Relaxed structures: P42/mnm SnO2(100) on C2/c Ta2O5(110)

5 cells of SnO2(100) on 2 of Ta2O5(110), with [011] along [001]; the film is strained by +0.2% and −3.9% in the plane and +2.5% along its normal. The learned potential PET-MAD placed the film on the substrate, for up to three pairs of terminations. DFT then relaxed up to 6 Å on each side of the interface, with the rest of the substrate held and the rest of the film rigid, and the same atoms of each slab alone.

The interface (160 O, 40 Sn and 32 Ta atoms), relaxed in r2SCAN+rVV10:
232
Lattice="5.5109 0 0 2.3409 13.3096 0 0 0 51.2" pbc="T T F"
O 6.576 6.513 6.743
O 4.991 13.168 6.743
O 2.091 3.45 6.876
O 6.016 10.105 6.876
Ta 2.144 1.623 7.39
Ta 6.07 8.278 7.39
O 5.141 3.926 7.797
O 3.556 10.581 7.797
O 0.434 1.407 7.896
O 4.36 8.062 7.896
Ta 1.289 5.003 7.986
Ta 5.215 11.658 7.986
O 3.337 1.763 8.753
O 2.851 5.627 8.833
O 1.752 8.418 8.753
O 6.777 12.282 8.833
Ta 4.984 2.69 9.219
Ta 3.399 9.345 9.219
O 5.647 5.959 9.309
O 4.062 12.613 9.309
O 1.294 3.523 9.645
O 5.22 10.177 9.645
O 4.011 3.858 10.379
Ta 4.089 6.007 10.354
O 2.426 10.512 10.379
Ta 2.504 12.662 10.354
O 5.396 1.186 10.457
O 3.811 7.841 10.457
O 2.562 1.565 11.377
Ta 2.196 3.437 11.423
O 6.488 8.22 11.377
Ta 6.122 10.092 11.423
O 2.304 5.546 11.475
O 6.23 12.2 11.475
O 5.046 5.787 12.155
O 3.461 12.442 12.155
O 0.659 3.413 12.415
O 4.585 10.068 12.415
Ta 2.908 0.199 12.641
Ta 1.323 6.854 12.641
O 3.414 3.611 12.924
O 1.829 10.266 12.924
O 4.437 0.906 13.393
O 2.852 7.561 13.393
Ta 4.943 4.319 13.677
Ta 3.358 10.973 13.677
O 1.682 1.105 13.902
O 5.608 7.76 13.902
O 1.221 5.385 14.162
O 5.146 12.04 14.162
O 3.976 5.638 14.81
O 2.391 12.293 14.81
Ta 5.664 1.094 14.935
Ta 4.079 7.749 14.935
O 5.304 2.971 14.984
O 3.719 9.626 14.984
O 2.548 3.305 15.841
O 6.474 9.96 15.841
Ta 2.188 5.182 15.89
Ta 6.114 11.837 15.89
O 3.876 0.638 16.014
O 2.291 7.293 16.014
O 1.12 0.891 16.662
O 5.046 7.546 16.662
O 6.17 5.171 16.922
O 4.585 11.826 16.922
Ta 2.908 1.957 17.148
Ta 6.834 8.612 17.148
O 3.414 5.37 17.431
O 7.34 12.024 17.431
O 4.437 2.665 17.9
O 2.852 9.319 17.9
Ta 4.943 6.077 18.184
Ta 3.358 12.732 18.184
O 1.682 2.863 18.409
O 5.608 9.518 18.409
O 2.806 0.489 18.669
O 6.731 7.144 18.669
O 3.964 7.391 19.311
O 5.545 0.729 19.353
Ta 5.661 2.869 19.428
Ta 4.066 9.503 19.403
O 5.3 4.732 19.492
O 3.69 11.379 19.465
Ta 3.836 0.266 20.442
O 2.509 5.045 20.371
Ta 2.179 6.887 20.426
O 6.362 11.743 20.408
O 3.848 2.433 20.467
O 2.278 9.068 20.486
O 4.981 9.392 21.138
O 1.077 2.693 21.19
O 6.128 6.929 21.444
O 2.227 0.232 21.515
Ta 6.768 10.199 21.649
Ta 2.928 3.631 21.676
O 3.417 7.167 21.897
O 5.015 0.646 21.997
O 2.78 11.287 22.154
O 4.569 4.321 22.383
Ta 1.169 1.219 22.731
Ta 4.945 7.823 22.776
O 1.755 4.754 22.926
O 2.752 2.298 23.024
O 6.619 8.903 23.018
O 5.749 11.349 23.065
Ta 4.01 11.159 23.514
O 3.936 9.28 23.598
Ta 5.708 4.604 23.826
O 4.966 6.396 24.07
O 3.834 13.169 24.16
O 0.514 2.7 24.348
O 3.896 3.786 25.063
O 1.47 5.661 25.511
O 5.423 8.566 25.473
O 3.623 11.019 25.493
O 4.779 0.39 25.612
Sn 4.924 2.296 26.126
Sn 3.362 12.974 26.23
Sn 3.153 4.982 26.432
Sn 6.805 7.517 26.363
Sn 5.206 10.241 26.538
O 1.169 1.584 27.06
O 3.131 6.926 27.106
O 5.141 12.193 27.141
O 6.972 9.493 27.249
O 4.835 4.148 27.308
O 3.847 1.595 27.86
O 2.073 4.174 27.916
O 2.412 12.149 27.893
O 5.819 6.807 27.956
O 4.133 9.495 28.026
Sn 2.153 2.277 28.745
Sn 6.251 13.006 28.687
Sn 5.892 4.911 28.828
Sn 4.151 7.61 28.819
Sn 2.429 10.308 28.829
O 2.229 0.416 29.64
O 6.253 11.107 29.644
O 6.038 3.068 29.709
O 4.219 5.754 29.675
O 2.496 8.403 29.683
O 4.982 0.432 30.291
O 3.254 3.1 30.298
O 1.491 5.749 30.319
O 5.268 8.407 30.33
O 3.515 11.066 30.356
Sn 4.886 2.288 31.211
Sn 3.149 4.949 31.211
Sn 1.413 7.611 31.211
Sn 5.188 10.273 31.211
Sn 3.452 12.935 31.211
O 0.998 1.473 32.142
O 4.773 4.135 32.142
O 3.036 6.797 32.142
O 6.811 9.459 32.142
O 5.075 12.121 32.142
O 3.756 1.473 32.717
O 2.019 4.135 32.717
O 5.794 6.797 32.717
O 4.058 9.459 32.717
O 2.322 12.121 32.717
Sn 2.13 2.287 33.647
Sn 5.905 4.948 33.647
Sn 4.169 7.61 33.647
Sn 2.433 10.272 33.647
Sn 6.207 12.934 33.647
O 2.241 0.438 34.576
O 6.016 3.099 34.576
O 4.28 5.761 34.576
O 2.544 8.423 34.576
O 6.318 11.085 34.576
O 4.995 0.437 35.154
O 3.259 3.099 35.154
O 1.523 5.761 35.154
O 5.298 8.423 35.154
O 3.561 11.085 35.154
Sn 4.886 2.288 36.082
Sn 3.149 4.949 36.082
Sn 1.413 7.611 36.082
Sn 5.188 10.273 36.082
Sn 3.452 12.935 36.082
O 0.998 1.473 37.013
O 4.773 4.135 37.013
O 3.036 6.797 37.013
O 6.811 9.459 37.013
O 5.075 12.121 37.013
O 3.756 1.473 37.589
O 2.019 4.135 37.589
O 5.794 6.797 37.589
O 4.058 9.459 37.589
O 2.322 12.121 37.589
Sn 2.13 2.287 38.518
Sn 5.905 4.948 38.518
Sn 4.169 7.61 38.518
Sn 2.433 10.272 38.518
Sn 6.207 12.934 38.518
O 2.22 0.429 39.417
O 5.994 3.091 39.417
O 4.258 5.753 39.417
O 2.522 8.415 39.417
O 6.297 11.077 39.417
O 4.972 0.427 40.055
O 3.236 3.089 40.055
O 1.5 5.751 40.055
O 5.274 8.412 40.055
O 3.538 11.075 40.055
Sn 4.894 2.291 40.948
Sn 3.158 4.953 40.948
Sn 1.422 7.614 40.948
Sn 5.196 10.276 40.948
Sn 3.46 12.938 40.948
O 1.075 1.514 41.808
O 4.85 4.176 41.808
O 3.114 6.838 41.808
O 6.888 9.5 41.808
O 5.152 12.162 41.808
O 3.882 1.558 42.562
O 2.146 4.22 42.562
O 5.921 6.882 42.562
O 4.185 9.544 42.562
O 2.448 12.206 42.562
Sn 2.09 2.257 43.4
Sn 5.864 4.919 43.4
Sn 4.128 7.581 43.4
Sn 2.392 10.243 43.4
Sn 6.167 12.905 43.4
O 2.432 0.575 44.425
O 0.696 3.237 44.425
O 4.471 5.899 44.425
O 2.735 8.561 44.425
O 6.509 11.223 44.425

The strained slab of P42/mnm SnO2(100) alone (80 O and 40 Sn atoms), relaxed in r2SCAN+rVV10:
120
Lattice="5.5109 0 0 2.3409 13.3096 0 0 0 33.6" pbc="T T F"
O 5.155 0.544 7.246
O 3.419 3.206 7.246
O 1.682 5.868 7.246
O 5.457 8.53 7.246
O 3.721 11.191 7.246
Sn 4.816 2.228 8.269
Sn 3.079 4.89 8.269
Sn 1.343 7.552 8.269
Sn 5.118 10.214 8.269
Sn 3.382 12.875 8.269
O 1.099 1.535 9.107
O 4.873 4.197 9.107
O 3.137 6.859 9.107
O 6.912 9.521 9.107
O 5.176 12.183 9.107
O 3.803 1.491 9.857
O 2.067 4.152 9.857
O 5.842 6.814 9.857
O 4.106 9.476 9.857
O 2.369 12.138 9.858
Sn 2.11 2.266 10.719
Sn 5.885 4.928 10.719
Sn 4.148 7.59 10.719
Sn 2.412 10.252 10.719
Sn 6.187 12.914 10.719
O 2.19 0.403 11.615
O 5.965 3.065 11.615
O 4.229 5.727 11.615
O 2.493 8.389 11.615
O 6.267 11.051 11.615
O 4.949 0.402 12.247
O 3.212 3.064 12.247
O 1.476 5.726 12.247
O 5.251 8.388 12.247
O 3.515 11.05 12.247
Sn 4.861 2.261 13.147
Sn 3.124 4.923 13.147
Sn 1.388 7.585 13.147
Sn 5.163 10.247 13.147
Sn 3.427 12.909 13.147
O 0.973 1.447 14.078
O 4.748 4.109 14.078
O 3.011 6.771 14.078
O 6.786 9.432 14.078
O 5.05 12.094 14.078
O 3.731 1.447 14.653
O 1.994 4.109 14.653
O 5.769 6.771 14.653
O 4.033 9.433 14.653
O 2.297 12.095 14.653
Sn 2.105 2.26 15.582
Sn 5.88 4.922 15.582
Sn 4.144 7.584 15.582
Sn 2.408 10.246 15.582
Sn 6.182 12.908 15.582
O 2.216 0.411 16.512
O 5.991 3.073 16.512
O 4.255 5.735 16.512
O 2.519 8.397 16.512
O 6.293 11.059 16.512
O 4.97 0.411 17.09
O 3.234 3.073 17.09
O 1.498 5.734 17.09
O 5.273 8.396 17.09
O 3.537 11.058 17.09
Sn 4.861 2.261 18.018
Sn 3.124 4.923 18.018
Sn 1.388 7.585 18.018
Sn 5.163 10.247 18.018
Sn 3.427 12.909 18.018
O 0.973 1.447 18.949
O 4.748 4.109 18.949
O 3.011 6.771 18.949
O 6.786 9.432 18.949
O 5.05 12.094 18.949
O 3.731 1.447 19.524
O 1.994 4.109 19.524
O 5.769 6.771 19.524
O 4.033 9.433 19.524
O 2.297 12.095 19.524
Sn 2.105 2.26 20.454
Sn 5.88 4.922 20.454
Sn 4.144 7.584 20.454
Sn 2.408 10.246 20.454
Sn 6.182 12.908 20.454
O 2.195 0.403 21.353
O 5.969 3.064 21.353
O 4.233 5.726 21.353
O 2.497 8.388 21.353
O 6.272 11.05 21.353
O 4.947 0.4 21.991
O 3.211 3.062 21.991
O 1.475 5.724 21.991
O 5.249 8.386 21.991
O 3.513 11.048 21.991
Sn 4.869 2.264 22.884
Sn 3.133 4.926 22.884
Sn 1.397 7.588 22.884
Sn 5.171 10.25 22.884
Sn 3.435 12.912 22.884
O 1.05 1.488 23.744
O 4.825 4.15 23.744
O 3.089 6.812 23.744
O 6.863 9.473 23.744
O 5.127 12.136 23.744
O 3.857 1.531 24.497
O 2.121 4.193 24.497
O 5.896 6.855 24.497
O 4.16 9.517 24.497
O 2.423 12.179 24.497
Sn 2.065 2.23 25.336
Sn 5.839 4.892 25.336
Sn 4.103 7.554 25.336
Sn 2.367 10.216 25.336
Sn 6.142 12.878 25.336
O 2.407 0.549 26.361
O 0.671 3.211 26.361
O 4.446 5.873 26.361
O 2.71 8.534 26.361
O 6.484 11.197 26.361
